Relaxed structures from a DFT study of interstitial Fe at the perfect screw dislocation in Si (Fd-3m)

They can include metastable forms and reference structures, such as a clean host or a free molecule. Learned potentials proposed many of the starting structures, and made any amorphous part.

The defect in the dipole's cell (FeSi576, charge -1, net moment 3 μB), relaxed in r2SCAN:
577
Lattice="20.3435 -18.8596 1.9249 19.8426 18.8596 -1.9245 0 0 15.3992" pbc="T T T"
Si 28.89 9.82 -0.949
Si 13.284 8.965 -0.701
Si 26.655 9.079 -0.728
Si 13.279 6.61 -0.631
Si 15.505 9.769 -0.561
Si 24.412 13.01 -0.575
Si 17.766 5.872 -0.462
Si 24.438 5.927 -0.527
Si 19.975 9.038 -0.495
Si 22.196 9.844 -0.535
Si 15.505 12.127 -0.535
Si 22.189 12.203 -0.487
Si 17.723 12.932 -0.452
Si 19.984 6.681 -0.449
Si 17.796 3.519 -0.318
Si 17.701 15.287 -0.322
Si 19.911 16.104 -0.296
Si 15.741 0.364 -0.025
Si 39.056 0.386 0.004
Si 19.84 18.456 -0.044
Si 13.574 -0.452 0.052
Si 5.586 0.442 0.082
Si 28.774 0.547 0.293
Si 24.646 -3.509 0.393
Si 13.507 -2.81 0.363
Si 5.478 2.786 0.361
Si 34.522 3.476 0.4
Si 26.867 -2.704 0.534
Si 32.305 2.655 0.532
Si 11.32 -3.698 0.647
Si 7.712 3.506 0.609
Si 11.306 -6.017 0.723
Si 7.707 5.88 0.703
Si 29.147 -6.679 0.833
Si 30.012 6.683 0.863
Si 30.02 9.039 0.931
Si 9.054 -6.681 1.047
Si 9.923 6.648 1.049
Si 9.925 9.011 0.967
Si 31.372 -5.931 1.166
Si 31.374 -3.568 1.242
Si 27.763 6.007 1.177
Si 12.163 9.75 1.185
Si 25.545 9.853 1.243
Si 27.754 3.687 1.251
Si 14.409 5.845 1.343
Si 25.544 12.217 1.302
Si 6.761 -2.663 1.378
Si 12.203 2.679 1.351
Si 16.633 6.641 1.436
Si 23.326 6.706 1.41
Si 16.627 8.997 1.381
Si 23.319 9.064 1.374
Si 18.847 9.804 1.428
Si 14.385 12.901 1.381
Si 4.542 -3.486 1.499
Si 33.594 -2.81 1.512
Si 25.57 2.794 1.536
Si 14.425 3.487 1.493
Si 21.107 5.902 1.484
Si 18.838 12.16 1.469
Si 21.056 12.967 1.461
Si 10.284 -0.547 1.606
Si 18.92 2.734 1.642
Si 21.132 3.545 1.622
Si 21.026 15.322 1.602
Si 33.514 -0.464 1.819
Si 23.343 -0.382 1.925
Si 2.188 0.415 1.909
Si 12.405 0.355 1.886
Si 18.999 0.385 1.914
Si 25.508 0.435 1.857
Si 35.723 0.358 1.911
Si 16.79 -0.43 1.961
Si 6.666 -0.339 2.03
Si 19.152 -16.122 2.184
Si 21.362 -15.307 2.205
Si 21.283 -3.54 2.209
Si 16.837 -2.783 2.189
Si 21.343 -12.952 2.336
Si 19.09 -6.699 2.34
Si 21.309 -5.894 2.349
Si 14.623 -3.586 2.293
Si 23.494 -2.725 2.255
Si 35.655 2.702 2.272
Si 4.352 3.574 2.288
Si 16.88 -12.217 2.379
Si 23.562 -12.149 2.41
Si 16.874 -9.859 2.428
Si 23.563 -9.792 2.44
Si 19.096 -9.056 2.384
Si 14.634 -5.941 2.424
Si 14.656 -13.02 2.473
Si 25.79 -6.633 2.51
Si 10.154 -2.77 2.514
Si 12.413 -9.084 2.63
Si 25.783 -8.988 2.575
Si 12.417 -6.736 2.635
Si 28.041 -3.503 2.569
Si 31.16 3.486 2.573
Si 28.027 -5.87 2.694
Si 8.808 2.867 2.657
Si 31.153 5.852 2.708
Si 28.797 0.567 2.782
Si 8.704 0.561 2.932
Si 28.892 9.835 2.908
Si 7.934 -5.864 3.037
Si 11.057 5.847 3.042
Si 32.515 -6.763 3.096
Si 28.914 2.869 3.088
Si 26.663 9.075 3.147
Si 7.944 -3.495 3.155
Si 30.263 -2.805 3.162
Si 11.058 3.481 3.185
Si 13.283 6.631 3.229
Si 26.664 6.718 3.163
Si 13.278 8.992 3.162
Si 24.443 5.93 3.333
Si 15.507 9.77 3.291
Si 22.193 9.837 3.312
Si 15.502 12.123 3.317
Si 24.408 13 3.265
Si 34.718 -3.604 3.429
Si 17.758 5.867 3.386
Si 19.978 6.675 3.397
Si 19.971 9.031 3.352
Si 22.187 12.195 3.36
Si 17.717 12.936 3.402
Si 36.926 -2.79 3.544
Si 3.392 -2.718 3.482
Si 15.565 2.699 3.476
Si 17.783 3.511 3.527
Si 24.466 3.575 3.464
Si 17.692 15.293 3.535
Si 22.256 2.766 3.568
Si 19.902 16.106 3.561
Si 26.782 -0.334 3.729
Si 3.231 -0.379 3.826
Si 36.872 -0.438 3.793
Si 15.61 0.357 3.833
Si 22.319 0.417 3.85
Si 39.076 0.383 3.842
Si 19.816 18.455 3.841
Si 13.383 -0.458 3.933
Si 20.123 -0.401 3.869
Si 5.397 0.438 3.903
Si 32.513 0.351 3.852
Si 30.398 -0.585 4.01
Si 22.485 -16.095 4.105
Si 18.028 -15.344 4.144
Si 17.959 -3.567 4.129
Si 20.172 -2.753 4.108
Si 24.645 -3.488 4.238
Si 13.492 -2.802 4.211
Si 5.464 2.795 4.213
Si 18.005 -12.988 4.282
Si 24.682 -12.932 4.337
Si 20.224 -12.18 4.271
Si 20.22 -9.822 4.311
Si 15.758 -6.724 4.336
Si 22.441 -6.658 4.299
Si 17.977 -5.922 4.26
Si 34.518 3.486 4.258
Si 13.539 -12.237 4.444
Si 15.758 -9.08 4.37
Si 22.443 -9.017 4.351
Si 24.664 -5.851 4.391
Si 26.865 -2.666 4.352
Si 32.302 2.676 4.405
Si 26.906 -12.153 4.506
Si 13.539 -9.884 4.508
Si 26.908 -9.799 4.517
Si 11.259 -3.522 4.461
Si 7.651 3.683 4.496
Si 11.265 -5.896 4.559
Si 7.666 6.002 4.569
Si 29.145 -6.69 4.684
Si 30.023 6.657 4.698
Si 29.138 -9.048 4.761
Si 9.927 9.023 4.817
Si 30.02 9.02 4.771
Si 9.049 -6.662 4.905
Si 9.919 6.664 4.894
Si 31.4 -6.031 5
Si 27.809 5.887 5.038
Si 31.411 -3.715 5.053
Si 27.828 3.512 5.134
Si 12.155 9.776 5.062
Si 25.532 9.872 5.09
Si 6.77 -2.694 5.198
Si 12.213 2.648 5.229
Si 14.409 5.83 5.193
Si 16.628 8.995 5.233
Si 23.314 9.065 5.224
Si 25.531 12.226 5.154
Si 14.385 12.892 5.236
Si 4.549 -3.503 5.338
Si 14.434 3.468 5.348
Si 21.099 5.905 5.332
Si 16.633 6.637 5.288
Si 23.317 6.708 5.259
Si 18.85 9.802 5.277
Si 18.844 12.16 5.316
Si 21.064 12.97 5.309
Si 33.597 -2.836 5.357
Si 25.599 2.786 5.391
Si 21.038 15.327 5.447
Si 8.686 0.532 5.455
Si 18.912 2.735 5.486
Si 21.124 3.55 5.466
Si 33.648 -0.486 5.703
Si 6.565 -0.371 5.736
Si 18.978 0.384 5.735
Si 25.753 0.448 5.707
Si 16.786 -0.434 5.761
Si 23.51 -0.368 5.781
Si 2.183 0.413 5.813
Si 35.807 0.353 5.773
Si 12.302 0.324 5.879
Si 19.155 -16.127 6.034
Si 16.829 -2.784 6.028
Si 21.367 -15.316 6.053
Si 14.618 -3.592 6.137
Si 21.302 -3.526 6.064
Si 23.522 -2.712 6.115
Si 35.659 2.695 6.119
Si 4.348 3.573 6.144
Si 21.348 -12.959 6.185
Si 16.881 -12.211 6.232
Si 19.1 -9.049 6.236
Si 19.098 -6.691 6.194
Si 21.319 -5.883 6.202
Si 14.659 -13.014 6.332
Si 23.567 -12.156 6.26
Si 16.878 -9.853 6.281
Si 23.563 -9.8 6.29
Si 14.633 -5.946 6.264
Si 25.79 -9.018 6.419
Si 12.408 -6.727 6.436
Si 25.787 -6.656 6.353
Si 28.007 -3.502 6.39
Si 8.817 2.754 6.362
Si 31.141 3.496 6.443
Si 12.408 -9.084 6.45
Si 28.009 -5.869 6.536
Si 10.163 -2.88 6.508
Si 30.334 -0.581 6.479
Si 31.143 5.862 6.566
Si 28.89 9.819 6.748
Si 10.266 -0.575 6.783
Si 7.917 -5.859 6.895
Si 30.254 -2.872 6.877
Si 11.04 5.844 6.884
Si 32.499 -6.728 6.992
Si 7.914 -3.495 7.033
Si 11.027 3.476 7.006
Si 26.656 6.723 6.963
Si 13.282 8.966 7.003
Si 26.657 9.073 6.969
Si 28.953 2.749 7.067
Si 13.278 6.61 7.072
Si 15.505 9.766 7.142
Si 24.412 13.01 7.125
Si 17.765 5.874 7.238
Si 24.441 5.925 7.172
Si 19.984 6.681 7.25
Si 19.975 9.037 7.204
Si 22.196 9.843 7.164
Si 15.505 12.122 7.17
Si 22.19 12.202 7.213
Si 17.722 12.929 7.249
Si 34.715 -3.621 7.276
Si 3.413 -2.72 7.323
Si 15.583 2.705 7.334
Si 24.458 3.57 7.304
Si 36.913 -2.788 7.405
Si 22.246 2.765 7.405
Si 17.794 3.52 7.38
Si 17.699 15.285 7.378
Si 19.909 16.103 7.404
Si 32.292 0.326 7.527
Si 22.306 0.412 7.641
Si 3.364 -0.377 7.683
Si 20.096 -0.403 7.688
Si 36.832 -0.439 7.698
Si 15.738 0.363 7.673
Si 39.031 0.381 7.72
Si 19.837 18.455 7.657
Si 13.572 -0.452 7.751
Si 26.792 -0.334 7.766
Si 5.589 0.443 7.783
Si 22.478 -16.093 7.968
Si 18.027 -15.343 7.993
Si 17.949 -3.563 7.974
Si 20.162 -2.753 7.951
Si 28.977 0.535 7.985
Si 18.007 -12.987 8.131
Si 20.226 -12.18 8.117
Si 22.445 -6.659 8.149
Si 17.969 -5.919 8.108
Si 24.666 -3.493 8.094
Si 13.506 -2.81 8.062
Si 5.479 2.786 8.061
Si 34.503 3.465 8.102
Si 24.684 -12.931 8.197
Si 20.223 -9.823 8.159
Si 15.753 -9.078 8.22
Si 22.444 -9.017 8.199
Si 15.749 -6.721 8.187
Si 24.669 -5.855 8.239
Si 26.892 -2.681 8.236
Si 32.279 2.64 8.243
Si 13.527 -12.221 8.294
Si 11.319 -3.699 8.346
Si 7.713 3.507 8.309
Si 26.9 -12.132 8.405
Si 13.526 -9.858 8.354
Si 26.906 -9.782 8.394
Si 11.306 -6.017 8.421
Si 7.707 5.882 8.402
Si 29.14 -6.673 8.529
Si 29.141 -9.037 8.612
Si 30.014 6.677 8.554
Si 30.02 9.034 8.626
Si 9.054 -6.683 8.745
Si 9.923 6.651 8.748
Si 9.924 9.015 8.664
Si 31.349 -5.892 8.866
Si 31.343 -3.505 8.934
Si 27.761 3.668 8.932
Si 27.767 5.993 8.872
Si 12.158 9.765 8.882
Si 25.546 9.851 8.94
Si 14.41 5.843 9.042
Si 25.545 12.215 9
Si 6.762 -2.662 9.078
Si 12.204 2.678 9.051
Si 16.633 6.642 9.137
Si 23.326 6.706 9.107
Si 16.628 8.998 9.084
Si 23.319 9.064 9.072
Si 18.848 9.804 9.128
Si 14.38 12.905 9.08
Si 4.543 -3.487 9.199
Si 33.588 -2.842 9.193
Si 25.574 2.792 9.236
Si 14.426 3.485 9.193
Si 21.107 5.902 9.182
Si 18.84 12.159 9.168
Si 21.057 12.967 9.16
Si 10.284 -0.547 9.305
Si 18.92 2.734 9.339
Si 21.131 3.546 9.316
Si 21.028 15.321 9.3
Si 33.376 -0.521 9.498
Si 23.364 -0.383 9.62
Si 2.186 0.415 9.608
Si 12.405 0.354 9.585
Si 18.996 0.384 9.605
Si 25.536 0.434 9.558
Si 35.615 0.363 9.612
Si 16.787 -0.431 9.656
Si 6.67 -0.338 9.73
Fe 30.891 -0.014 9.664
Si 19.142 -16.126 9.889
Si 21.355 -15.309 9.907
Si 21.286 -3.54 9.908
Si 16.836 -2.784 9.887
Si 21.341 -12.953 10.036
Si 19.09 -6.701 10.039
Si 21.309 -5.895 10.048
Si 14.622 -3.587 9.992
Si 23.499 -2.726 9.953
Si 35.626 2.706 9.982
Si 4.353 3.575 9.986
Si 16.872 -12.224 10.079
Si 23.56 -12.149 10.11
Si 16.871 -9.864 10.128
Si 23.564 -9.79 10.14
Si 19.094 -9.058 10.083
Si 14.633 -5.942 10.122
Si 14.646 -13.027 10.173
Si 25.793 -6.627 10.21
Si 10.154 -2.771 10.214
Si 12.412 -9.086 10.327
Si 25.785 -8.983 10.275
Si 12.417 -6.738 10.333
Si 28.046 -3.49 10.266
Si 31.133 3.49 10.287
Si 28.031 -5.86 10.396
Si 8.81 2.867 10.356
Si 31.143 5.856 10.409
Si 8.706 0.561 10.632
Si 28.892 9.832 10.605
Si 7.934 -5.865 10.736
Si 28.785 0.559 10.68
Si 11.058 5.848 10.741
Si 32.503 -6.741 10.788
Si 28.883 2.876 10.802
Si 26.663 9.073 10.843
Si 7.945 -3.496 10.854
Si 30.238 -2.707 10.882
Si 11.059 3.482 10.884
Si 13.283 6.633 10.925
Si 26.663 6.715 10.855
Si 13.278 8.995 10.854
Si 24.441 5.931 11.03
Si 15.506 9.776 10.992
Si 22.193 9.837 11.011
Si 15.499 12.133 11.018
Si 24.409 12.999 10.963
Si 34.716 -3.601 11.125
Si 17.759 5.866 11.085
Si 19.979 6.675 11.096
Si 19.972 9.031 11.052
Si 22.188 12.195 11.06
Si 17.717 12.939 11.098
Si 36.921 -2.786 11.239
Si 3.394 -2.718 11.18
Si 15.566 2.698 11.175
Si 17.784 3.51 11.225
Si 24.459 3.577 11.157
Si 17.694 15.296 11.229
Si 22.249 2.766 11.263
Si 19.904 16.107 11.257
Si 3.236 -0.378 11.521
Si 26.752 -0.374 11.455
Si 36.836 -0.433 11.47
Si 15.61 0.356 11.53
Si 22.304 0.415 11.529
Si 39.053 0.383 11.527
Si 19.817 18.457 11.521
Si 13.383 -0.459 11.632
Si 20.112 -0.403 11.558
Si 5.401 0.438 11.6
Si 32.427 0.429 11.577
Si 22.485 -16.095 11.804
Si 18.01 -15.352 11.846
Si 17.956 -3.569 11.827
Si 20.168 -2.755 11.804
Si 24.637 -3.498 11.94
Si 13.492 -2.802 11.91
Si 5.466 2.796 11.911
Si 17.996 -12.993 11.983
Si 24.683 -12.931 12.036
Si 20.218 -12.185 11.97
Si 20.216 -9.826 12.01
Si 15.756 -6.725 12.035
Si 22.436 -6.663 11.999
Si 17.975 -5.923 11.958
Si 30.324 -0.555 12.008
Si 34.507 3.508 11.971
Si 13.532 -12.238 12.144
Si 15.755 -9.082 12.068
Si 22.439 -9.022 12.051
Si 24.659 -5.859 12.093
Si 26.861 -2.695 12.063
Si 32.28 2.737 12.141
Si 26.907 -12.151 12.206
Si 13.535 -9.885 12.207
Si 26.911 -9.795 12.216
Si 11.259 -3.523 12.161
Si 7.652 3.684 12.195
Si 11.265 -5.898 12.258
Si 7.668 6.003 12.268
Si 29.149 -6.684 12.383
Si 30.015 6.66 12.402
Si 29.141 -9.043 12.46
Si 9.929 9.024 12.515
Si 30.017 9.022 12.472
Si 9.049 -6.665 12.603
Si 9.921 6.666 12.592
Si 31.397 -6.001 12.695
Si 31.415 -3.672 12.746
Si 27.796 5.899 12.742
Si 27.793 3.528 12.841
Si 12.159 9.777 12.752
Si 25.532 9.872 12.788
Si 6.771 -2.694 12.897
Si 12.214 2.649 12.928
Si 14.41 5.831 12.89
Si 16.628 8.996 12.931
Si 23.314 9.066 12.923
Si 25.531 12.226 12.853
Si 14.383 12.915 12.936
Si 4.55 -3.503 13.036
Si 33.601 -2.809 13.05
Si 14.435 3.469 13.047
Si 21.099 5.905 13.031
Si 16.633 6.637 12.987
Si 23.316 6.709 12.958
Si 18.85 9.804 12.976
Si 18.843 12.162 13.013
Si 21.063 12.971 13.008
Si 25.573 2.782 13.088
Si 21.038 15.328 13.145
Si 8.687 0.532 13.154
Si 18.911 2.734 13.185
Si 21.122 3.55 13.164
Si 33.639 -0.452 13.362
Si 6.566 -0.371 13.434
Si 18.976 0.383 13.431
Si 25.677 0.436 13.384
Si 16.784 -0.434 13.459
Si 23.456 -0.376 13.468
Si 2.184 0.414 13.502
Si 35.808 0.363 13.461
Si 12.304 0.324 13.579
Si 19.151 -16.128 13.73
Si 16.828 -2.784 13.727
Si 21.365 -15.317 13.75
Si 14.617 -3.593 13.836
Si 21.292 -3.532 13.763
Si 23.508 -2.72 13.812
Si 35.665 2.704 13.815
Si 4.35 3.573 13.842
Si 21.346 -12.961 13.883
Si 16.88 -12.205 13.932
Si 19.099 -9.049 13.936
Si 19.094 -6.693 13.893
Si 21.314 -5.888 13.901
Si 14.658 -12.999 14.035
Si 23.566 -12.157 13.959
Si 16.877 -9.85 13.98
Si 23.563 -9.801 13.989
Si 14.632 -5.947 13.963
Si 25.791 -9.02 14.119
Si 12.407 -6.728 14.136
Si 25.786 -6.658 14.055
Si 28.011 -3.511 14.102
Si 8.818 2.755 14.062
Si 12.405 -9.085 14.151
Si 28.013 -5.876 14.24
Si 10.164 -2.881 14.207
Si 31.116 3.509 14.168
Si 31.131 5.872 14.276
Si 10.267 -0.575 14.483
Si 30.402 -0.593 14.477
Si 7.917 -5.86 14.594
Si 30.265 -2.908 14.618
Si 11.041 5.845 14.583
Si 32.506 -6.728 14.677
Si 7.914 -3.495 14.733
Si 11.027 3.477 14.705
Si 26.65 6.732 14.667
Si 28.909 2.766 14.774
Si 34.714 -3.588 14.98
Si 3.412 -2.72 15.022
Si 15.584 2.706 15.034
Si 24.45 3.571 15.006
Si 36.923 -2.784 15.1
Si 22.239 2.765 15.107
Si 32.432 0.331 15.289
Si 22.288 0.413 15.344
Si 3.36 -0.377 15.378
Si 20.083 -0.404 15.39
Si 26.664 -0.378 15.417
Si 36.869 -0.435 15.371
Si 22.48 -16.093 15.663
Si 18.032 -15.339 15.689
Si 17.946 -3.564 15.675
Si 20.158 -2.754 15.651
Si 18.008 -12.984 15.829
Si 20.227 -12.18 15.816
Si 22.438 -6.665 15.848
Si 17.967 -5.919 15.808
Si 24.684 -12.932 15.895
Si 20.221 -9.824 15.858
Si 15.751 -9.078 15.92
Si 22.442 -9.021 15.899
Si 15.747 -6.721 15.887
Si 24.661 -5.867 15.939
Si 13.523 -12.22 15.999
Si 26.901 -12.134 16.104
Si 13.523 -9.858 16.056
Si 26.907 -9.784 16.094
Si 29.144 -9.041 16.313
